Relaxed structures from a DFT study of P on Ge's site at the perfect screw dislocation in Ge (Fd-3m)

They can include metastable forms and reference structures, such as a clean host or a free molecule. Learned potentials proposed many of the starting structures, and made any amorphous part.

The defect in the dipole's cell (Ge575P, charge +1), relaxed in r2SCAN:
576
Lattice="21.2816 -19.7002 2.0054 20.7081 19.7002 -2.014 0 0 16.0607" pbc="T T T"
Ge 30.174 10.249 -1.004
Ge 27.84 9.475 -0.773
Ge 13.867 6.902 -0.659
Ge 13.874 9.36 -0.724
Ge 25.523 6.195 -0.562
Ge 16.19 10.205 -0.582
Ge 23.176 10.286 -0.567
Ge 25.488 13.588 -0.607
Ge 18.554 6.14 -0.489
Ge 20.868 6.984 -0.478
Ge 20.858 9.443 -0.523
Ge 16.191 12.665 -0.549
Ge 23.167 12.747 -0.515
Ge 18.505 13.508 -0.471
Ge 18.586 3.682 -0.343
Ge 18.478 15.966 -0.336
Ge 20.783 16.823 -0.313
Ge 20.721 19.278 -0.057
Ge 14.19 -0.475 0.049
Ge 16.447 0.381 -0.032
Ge 40.816 0.407 0.003
Ge 5.839 0.47 0.085
Ge 30.06 0.558 0.257
Ge 25.758 -3.663 0.424
Ge 14.116 -2.939 0.374
Ge 5.715 2.918 0.374
Ge 36.078 3.627 0.396
Ge 28.083 -2.799 0.547
Ge 33.763 2.763 0.516
Ge 8.048 3.667 0.63
Ge 11.827 -6.297 0.747
Ge 11.836 -3.877 0.668
Ge 8.046 6.146 0.733
Ge 30.46 -6.985 0.867
Ge 31.351 6.969 0.877
Ge 10.36 9.413 1.012
Ge 31.359 9.43 0.952
Ge 9.473 -6.989 1.084
Ge 10.361 6.946 1.092
Ge 32.766 -6.185 1.246
Ge 29 6.27 1.219
Ge 12.697 10.183 1.238
Ge 28.992 3.846 1.301
Ge 26.678 10.287 1.286
Ge 26.675 12.756 1.347
Ge 32.758 -3.692 1.369
Ge 7.064 -2.777 1.439
Ge 12.754 2.797 1.405
Ge 15.051 6.108 1.399
Ge 17.364 9.402 1.442
Ge 24.351 9.472 1.423
Ge 15.018 13.48 1.447
Ge 22.042 6.169 1.537
Ge 17.371 6.943 1.492
Ge 24.357 7.012 1.456
Ge 19.681 10.244 1.484
Ge 19.671 12.702 1.53
Ge 21.984 13.546 1.519
Ge 4.749 -3.643 1.563
Ge 35.097 -2.926 1.612
Ge 26.708 2.922 1.588
Ge 15.071 3.646 1.551
Ge 10.755 -0.569 1.674
Ge 19.76 2.859 1.701
Ge 22.066 3.71 1.677
Ge 21.949 16.003 1.664
Ge 34.992 -0.479 1.862
Ge 26.628 0.457 1.907
Ge 17.541 -0.452 2.037
Ge 24.372 -0.396 1.993
Ge 2.294 0.439 1.988
Ge 12.971 0.369 1.964
Ge 19.841 0.405 1.982
Ge 37.312 0.379 1.981
Ge 6.974 -0.342 2.115
Ge 20.042 -16.838 2.274
Ge 22.349 -15.982 2.297
Ge 22.237 -3.699 2.306
Ge 17.596 -2.909 2.279
Ge 22.324 -13.522 2.434
Ge 19.954 -7 2.44
Ge 15.288 -3.755 2.384
Ge 24.542 -2.841 2.352
Ge 37.257 2.825 2.353
Ge 4.546 3.74 2.388
Ge 17.658 -12.764 2.475
Ge 24.64 -12.681 2.511
Ge 17.648 -10.303 2.528
Ge 24.639 -10.217 2.546
Ge 19.966 -9.46 2.484
Ge 15.301 -6.213 2.523
Ge 22.269 -6.156 2.451
Ge 15.337 -13.605 2.567
Ge 26.961 -6.907 2.623
Ge 10.625 -2.894 2.614
Ge 12.986 -9.498 2.735
Ge 26.961 -9.373 2.686
Ge 12.989 -7.047 2.742
Ge 29.345 -3.656 2.719
Ge 32.549 3.636 2.652
Ge 29.321 -6.142 2.825
Ge 9.201 3.005 2.764
Ge 32.545 6.107 2.803
Ge 30.092 0.557 2.889
Ge 9.104 0.595 3.048
Ge 30.175 10.264 3.017
Ge 33.99 -7.065 3.234
Ge 8.3 -6.132 3.163
Ge 30.211 2.973 3.216
Ge 11.55 6.111 3.172
Ge 8.315 -3.657 3.283
Ge 11.553 3.64 3.316
Ge 27.845 7.017 3.287
Ge 13.866 9.398 3.3
Ge 27.845 9.478 3.273
P 31.637 -2.905 3.381
Ge 13.872 6.932 3.365
Ge 16.191 10.213 3.433
Ge 23.173 10.277 3.446
Ge 25.484 13.576 3.395
Ge 18.547 6.132 3.525
Ge 25.522 6.202 3.461
Ge 20.863 6.977 3.533
Ge 20.855 9.436 3.489
Ge 16.184 12.672 3.468
Ge 23.166 12.737 3.497
Ge 18.498 13.516 3.545
Ge 36.292 -3.762 3.593
Ge 3.545 -2.838 3.632
Ge 16.263 2.82 3.618
Ge 25.539 3.744 3.589
Ge 38.597 -2.91 3.695
Ge 23.235 2.895 3.707
Ge 18.575 3.672 3.669
Ge 18.471 15.975 3.686
Ge 20.777 16.827 3.708
Ge 38.54 -0.452 3.933
Ge 27.966 -0.34 3.861
Ge 3.38 -0.394 3.985
Ge 21.004 -0.42 4.022
Ge 16.309 0.373 3.989
Ge 23.286 0.441 3.99
Ge 33.976 0.352 3.997
Ge 40.841 0.403 3.988
Ge 20.695 19.28 3.988
Ge 13.99 -0.49 4.099
Ge 5.638 0.458 4.067
Ge 23.523 -16.808 4.276
Ge 18.864 -16.027 4.318
Ge 18.765 -3.731 4.304
Ge 21.071 -2.875 4.281
Ge 31.749 -0.596 4.289
Ge 18.79 -6.189 4.441
Ge 25.762 -3.646 4.414
Ge 14.113 -2.938 4.388
Ge 5.713 2.921 4.391
Ge 36.061 3.631 4.429
Ge 18.833 -13.566 4.461
Ge 25.808 -13.503 4.521
Ge 21.151 -12.72 4.452
Ge 21.141 -10.259 4.494
Ge 23.461 -9.417 4.538
Ge 16.475 -7.03 4.518
Ge 23.452 -6.955 4.484
Ge 14.165 -12.791 4.624
Ge 16.479 -9.491 4.552
Ge 25.774 -6.111 4.586
Ge 11.78 -3.689 4.644
Ge 28.084 -2.764 4.559
Ge 33.732 2.788 4.57
Ge 28.13 -12.69 4.696
Ge 14.164 -10.334 4.692
Ge 28.129 -10.231 4.712
Ge 11.782 -6.168 4.748
Ge 7.992 3.858 4.686
Ge 8.002 6.278 4.765
Ge 30.463 -6.999 4.905
Ge 31.356 6.949 4.88
Ge 30.46 -9.459 4.969
Ge 10.364 9.425 5.031
Ge 31.357 9.417 4.96
Ge 9.467 -6.969 5.11
Ge 10.357 6.964 5.101
Ge 32.81 -6.291 5.204
Ge 29.044 6.144 5.239
Ge 32.828 -3.859 5.301
Ge 29.047 3.662 5.343
Ge 12.687 10.225 5.273
Ge 26.659 10.314 5.299
Ge 7.075 -2.818 5.42
Ge 15.05 6.093 5.412
Ge 24.344 9.472 5.44
Ge 26.658 12.77 5.367
Ge 12.764 2.76 5.453
Ge 17.37 6.938 5.508
Ge 24.347 7.012 5.473
Ge 17.363 9.4 5.456
Ge 19.682 10.242 5.498
Ge 19.674 12.703 5.541
Ge 15.015 13.486 5.469
Ge 21.99 13.549 5.53
Ge 4.756 -3.663 5.564
Ge 35.122 -2.921 5.588
Ge 26.711 2.923 5.601
Ge 15.08 3.625 5.571
Ge 22.033 6.173 5.551
Ge 9.072 0.549 5.689
Ge 19.752 2.86 5.712
Ge 22.058 3.715 5.688
Ge 21.96 16.009 5.675
Ge 35.195 -0.466 5.923
Ge 26.831 0.476 5.894
Ge 17.535 -0.455 6.002
Ge 6.857 -0.39 5.98
Ge 24.514 -0.389 6.001
Ge 19.818 0.405 5.97
Ge 37.454 0.381 6.004
Ge 12.854 0.325 6.128
Ge 2.289 0.435 6.056
Ge 20.049 -16.843 6.283
Ge 22.355 -15.994 6.307
Ge 22.257 -3.689 6.319
Ge 17.588 -2.909 6.285
Ge 22.327 -13.534 6.447
Ge 15.283 -3.761 6.402
Ge 24.574 -2.835 6.37
Ge 37.281 2.822 6.36
Ge 4.541 3.738 6.401
Ge 17.655 -12.761 6.494
Ge 24.642 -12.693 6.526
Ge 17.648 -10.299 6.545
Ge 19.968 -9.456 6.502
Ge 19.96 -6.995 6.459
Ge 15.301 -6.218 6.53
Ge 22.277 -6.149 6.468
Ge 15.333 -13.603 6.595
Ge 24.631 -10.235 6.56
Ge 26.946 -6.957 6.634
Ge 9.202 2.873 6.631
Ge 12.979 -9.498 6.718
Ge 26.957 -9.422 6.696
Ge 12.979 -7.037 6.705
Ge 29.261 -3.671 6.693
Ge 32.503 3.638 6.71
Ge 29.268 -6.142 6.831
Ge 10.627 -3.022 6.778
Ge 32.524 6.114 6.828
Ge 31.719 -0.622 6.963
Ge 30.173 10.25 7.025
Ge 10.726 -0.613 7.063
Ge 8.278 -6.127 7.188
Ge 31.603 -3.025 7.233
Ge 11.529 6.109 7.178
Ge 27.836 7.025 7.247
Ge 33.971 -7.009 7.294
Ge 8.276 -3.658 7.332
Ge 11.513 3.635 7.299
Ge 13.868 9.374 7.302
Ge 27.839 9.477 7.254
Ge 30.196 2.878 7.379
Ge 13.864 6.912 7.368
Ge 16.187 10.209 7.446
Ge 25.487 13.589 7.424
Ge 18.554 6.141 7.542
Ge 25.523 6.195 7.467
Ge 20.857 9.444 7.508
Ge 23.175 10.286 7.463
Ge 16.186 12.669 7.482
Ge 23.166 12.748 7.517
Ge 36.269 -3.76 7.606
Ge 3.566 -2.842 7.637
Ge 16.281 2.829 7.645
Ge 25.535 3.738 7.607
Ge 20.868 6.984 7.552
Ge 18.501 13.509 7.558
Ge 38.577 -2.907 7.717
Ge 23.228 2.893 7.712
Ge 18.586 3.683 7.688
Ge 18.471 15.967 7.694
Ge 20.778 16.822 7.717
Ge 33.855 0.325 7.872
Ge 38.533 -0.456 8.004
Ge 3.52 -0.394 8.007
Ge 20.981 -0.421 8.008
Ge 27.85 -0.386 8.028
Ge 16.447 0.382 7.998
Ge 23.282 0.436 7.954
Ge 40.815 0.405 8.033
Ge 20.718 19.277 7.974
Ge 14.191 -0.474 8.08
Ge 5.838 0.47 8.115
Ge 23.516 -16.807 8.302
Ge 18.876 -16.02 8.327
Ge 18.761 -3.726 8.312
Ge 21.069 -2.875 8.287
Ge 30.063 0.555 8.321
Ge 25.75 -3.666 8.445
Ge 14.117 -2.938 8.404
Ge 5.715 2.918 8.404
Ge 36.076 3.625 8.428
Ge 18.841 -13.564 8.473
Ge 25.809 -13.504 8.546
Ge 21.154 -12.721 8.462
Ge 21.142 -10.263 8.508
Ge 16.467 -7.03 8.534
Ge 23.45 -6.963 8.501
Ge 18.782 -6.186 8.454
Ge 14.148 -12.776 8.644
Ge 16.473 -9.49 8.568
Ge 23.459 -9.422 8.551
Ge 25.77 -6.127 8.598
Ge 28.065 -2.812 8.598
Ge 33.76 2.76 8.551
Ge 14.146 -10.307 8.705
Ge 11.837 -3.876 8.699
Ge 8.048 3.668 8.661
Ge 28.122 -12.669 8.764
Ge 28.124 -10.216 8.758
Ge 11.827 -6.296 8.777
Ge 8.046 6.147 8.764
Ge 30.459 -6.977 8.909
Ge 31.351 6.971 8.907
Ge 30.46 -9.444 8.985
Ge 10.359 9.417 9.043
Ge 31.36 9.432 8.981
Ge 9.473 -6.988 9.114
Ge 10.36 6.95 9.122
Ge 28.997 6.28 9.244
Ge 32.772 -6.174 9.263
Ge 28.984 3.861 9.324
Ge 12.694 10.194 9.269
Ge 26.678 10.287 9.314
Ge 32.779 -3.7 9.37
Ge 12.753 2.799 9.435
Ge 15.048 6.116 9.427
Ge 26.675 12.756 9.377
Ge 7.062 -2.777 9.47
Ge 17.37 6.946 9.522
Ge 24.357 7.013 9.485
Ge 17.361 9.405 9.472
Ge 24.35 9.472 9.452
Ge 19.678 10.245 9.515
Ge 15.012 13.484 9.478
Ge 21.98 13.546 9.55
Ge 4.747 -3.643 9.595
Ge 35.106 -2.936 9.621
Ge 26.706 2.923 9.617
Ge 15.069 3.651 9.58
Ge 22.042 6.169 9.567
Ge 19.666 12.704 9.561
Ge 10.755 -0.568 9.704
Ge 19.761 2.859 9.731
Ge 22.067 3.709 9.706
Ge 21.941 16.003 9.696
Ge 34.988 -0.488 9.906
Ge 26.629 0.46 9.941
Ge 24.373 -0.397 10.024
Ge 2.292 0.438 10.018
Ge 12.971 0.37 9.994
Ge 19.842 0.405 10.011
Ge 37.305 0.378 10.013
Ge 17.541 -0.452 10.066
Ge 6.973 -0.342 10.146
Ge 20.041 -16.84 10.304
Ge 22.347 -15.985 10.327
Ge 22.236 -3.7 10.335
Ge 17.6 -2.909 10.308
Ge 15.291 -3.755 10.413
Ge 24.539 -2.842 10.379
Ge 37.258 2.826 10.385
Ge 4.545 3.738 10.418
Ge 22.32 -13.527 10.464
Ge 17.657 -12.765 10.506
Ge 24.635 -12.687 10.542
Ge 19.966 -9.461 10.515
Ge 19.954 -7.001 10.47
Ge 22.268 -6.157 10.481
Ge 15.336 -13.606 10.598
Ge 17.647 -10.304 10.558
Ge 24.632 -10.227 10.576
Ge 15.303 -6.212 10.553
Ge 10.626 -2.894 10.644
Ge 26.949 -9.384 10.718
Ge 26.953 -6.926 10.655
Ge 29.31 -3.657 10.729
Ge 32.547 3.642 10.688
Ge 12.986 -9.497 10.765
Ge 12.99 -7.046 10.771
Ge 29.29 -6.13 10.85
Ge 9.2 3.005 10.795
Ge 32.547 6.111 10.832
Ge 30.096 0.598 10.965
Ge 30.176 10.266 11.047
Ge 9.103 0.595 11.078
Ge 8.3 -6.132 11.193
Ge 30.197 3.008 11.243
Ge 11.549 6.113 11.201
Ge 33.982 -7.053 11.269
Ge 8.315 -3.657 11.313
Ge 11.553 3.641 11.346
Ge 27.844 7.021 11.316
Ge 13.863 9.404 11.332
Ge 27.845 9.48 11.302
Ge 31.616 -2.895 11.403
Ge 13.87 6.936 11.396
Ge 25.484 13.574 11.426
Ge 25.522 6.204 11.491
Ge 20.854 9.436 11.519
Ge 16.189 10.216 11.465
Ge 23.173 10.277 11.476
Ge 16.18 12.674 11.498
Ge 23.165 12.737 11.527
Ge 36.28 -3.759 11.625
Ge 16.263 2.821 11.646
Ge 25.538 3.747 11.618
Ge 18.546 6.132 11.554
Ge 20.863 6.977 11.562
Ge 18.494 13.517 11.578
Ge 38.587 -2.91 11.726
Ge 3.54 -2.839 11.664
Ge 23.235 2.895 11.737
Ge 18.575 3.672 11.698
Ge 18.458 15.976 11.721
Ge 20.768 16.827 11.743
Ge 27.967 -0.341 11.891
Ge 38.537 -0.453 11.965
Ge 3.378 -0.395 12.016
Ge 16.309 0.373 12.018
Ge 23.284 0.441 12.018
Ge 33.969 0.375 12.039
Ge 40.838 0.404 12.018
Ge 20.694 19.281 12.018
Ge 13.991 -0.489 12.129
Ge 21.003 -0.42 12.052
Ge 5.637 0.457 12.097
Ge 23.522 -16.809 12.306
Ge 18.864 -16.026 12.347
Ge 18.767 -3.731 12.335
Ge 21.073 -2.875 12.311
Ge 31.755 -0.567 12.329
Ge 14.114 -2.938 12.417
Ge 5.712 2.92 12.422
Ge 18.833 -13.566 12.492
Ge 21.15 -12.721 12.482
Ge 21.14 -10.26 12.525
Ge 16.476 -7.029 12.549
Ge 23.451 -6.956 12.515
Ge 18.791 -6.189 12.471
Ge 25.74 -3.643 12.454
Ge 36.07 3.648 12.457
Ge 25.807 -13.505 12.551
Ge 16.481 -9.488 12.582
Ge 23.459 -9.418 12.568
Ge 25.771 -6.11 12.613
Ge 28.053 -2.775 12.567
Ge 33.752 2.803 12.598
Ge 14.167 -12.786 12.654
Ge 28.128 -12.691 12.727
Ge 14.165 -10.33 12.722
Ge 28.128 -10.233 12.741
Ge 11.781 -3.688 12.674
Ge 7.991 3.857 12.717
Ge 11.782 -6.168 12.778
Ge 8.001 6.277 12.795
Ge 30.465 -6.99 12.925
Ge 31.358 6.952 12.91
Ge 30.456 -9.451 12.997
Ge 31.357 9.418 12.99
Ge 9.467 -6.968 13.14
Ge 10.356 6.963 13.131
Ge 10.365 9.424 13.057
Ge 32.817 -6.297 13.263
Ge 29.043 6.153 13.272
Ge 12.689 10.215 13.319
Ge 26.661 10.312 13.331
Ge 32.833 -3.878 13.359
Ge 7.074 -2.819 13.45
Ge 29.041 3.675 13.374
Ge 15.051 6.091 13.441
Ge 26.658 12.768 13.398
Ge 12.764 2.759 13.482
Ge 17.37 6.937 13.538
Ge 24.348 7.012 13.504
Ge 17.364 9.399 13.486
Ge 24.344 9.472 13.47
Ge 19.683 10.242 13.528
Ge 15.014 13.485 13.505
Ge 4.754 -3.665 13.594
Ge 35.108 -2.934 13.634
Ge 26.709 2.927 13.631
Ge 15.08 3.624 13.6
Ge 22.033 6.173 13.581
Ge 19.674 12.703 13.57
Ge 21.99 13.549 13.56
Ge 9.072 0.548 13.719
Ge 19.752 2.86 13.742
Ge 22.058 3.715 13.718
Ge 21.96 16.009 13.704
Ge 26.824 0.48 13.912
Ge 17.535 -0.455 14.032
Ge 35.191 -0.472 13.951
Ge 6.856 -0.391 14.01
Ge 24.51 -0.387 14.031
Ge 19.817 0.405 14
Ge 37.448 0.38 14.035
Ge 2.287 0.435 14.086
Ge 12.854 0.324 14.158
Ge 20.048 -16.843 14.313
Ge 22.354 -15.994 14.337
Ge 17.588 -2.909 14.315
Ge 15.283 -3.76 14.432
Ge 22.251 -3.687 14.358
Ge 24.566 -2.831 14.408
Ge 37.282 2.824 14.388
Ge 4.541 3.738 14.431
Ge 22.327 -13.534 14.477
Ge 17.66 -12.753 14.525
Ge 19.971 -9.452 14.533
Ge 19.961 -6.993 14.49
Ge 22.278 -6.147 14.499
Ge 15.341 -13.592 14.625
Ge 24.642 -12.693 14.556
Ge 17.652 -10.293 14.576
Ge 24.632 -10.234 14.59
Ge 15.301 -6.218 14.56
Ge 12.98 -9.496 14.749
Ge 26.958 -9.42 14.724
Ge 12.979 -7.036 14.735
Ge 26.948 -6.954 14.659
Ge 29.265 -3.665 14.7
Ge 9.202 2.871 14.661
Ge 32.511 3.643 14.734
Ge 10.627 -3.023 14.807
Ge 29.271 -6.136 14.853
Ge 32.526 6.117 14.858
Ge 31.722 -0.605 14.966
Ge 10.726 -0.614 15.093
Ge 8.279 -6.128 15.219
Ge 11.53 6.106 15.208
Ge 33.975 -7.022 15.335
Ge 31.602 -3.008 15.277
Ge 11.512 3.632 15.329
Ge 27.838 7.023 15.284
Ge 8.276 -3.659 15.362
Ge 30.2 2.887 15.403
Ge 36.256 -3.76 15.644
Ge 25.535 3.738 15.638
Ge 3.566 -2.842 15.667
Ge 16.281 2.827 15.675
Ge 23.227 2.894 15.743
Ge 38.567 -2.908 15.761
Ge 33.852 0.332 15.896
Ge 38.534 -0.454 16.032
Ge 3.52 -0.394 16.037
Ge 20.979 -0.42 16.04
Ge 27.844 -0.377 16.046
Ge 23.28 0.438 15.984
Ge 23.515 -16.806 16.333
Ge 18.757 -3.725 16.346
Ge 21.063 -2.873 16.322
Ge 18.877 -16.018 16.357
Ge 18.843 -13.561 16.503
Ge 21.157 -12.718 16.493
Ge 21.145 -10.26 16.538
Ge 23.452 -6.959 16.532
Ge 18.782 -6.185 16.485
Ge 25.809 -13.503 16.576
Ge 16.474 -9.488 16.599
Ge 23.463 -9.418 16.582
Ge 16.466 -7.029 16.565
Ge 25.775 -6.124 16.625
Ge 14.151 -12.773 16.673
Ge 14.147 -10.305 16.736
Ge 28.123 -12.67 16.794
Ge 28.124 -10.216 16.785
Ge 30.462 -9.452 17.013
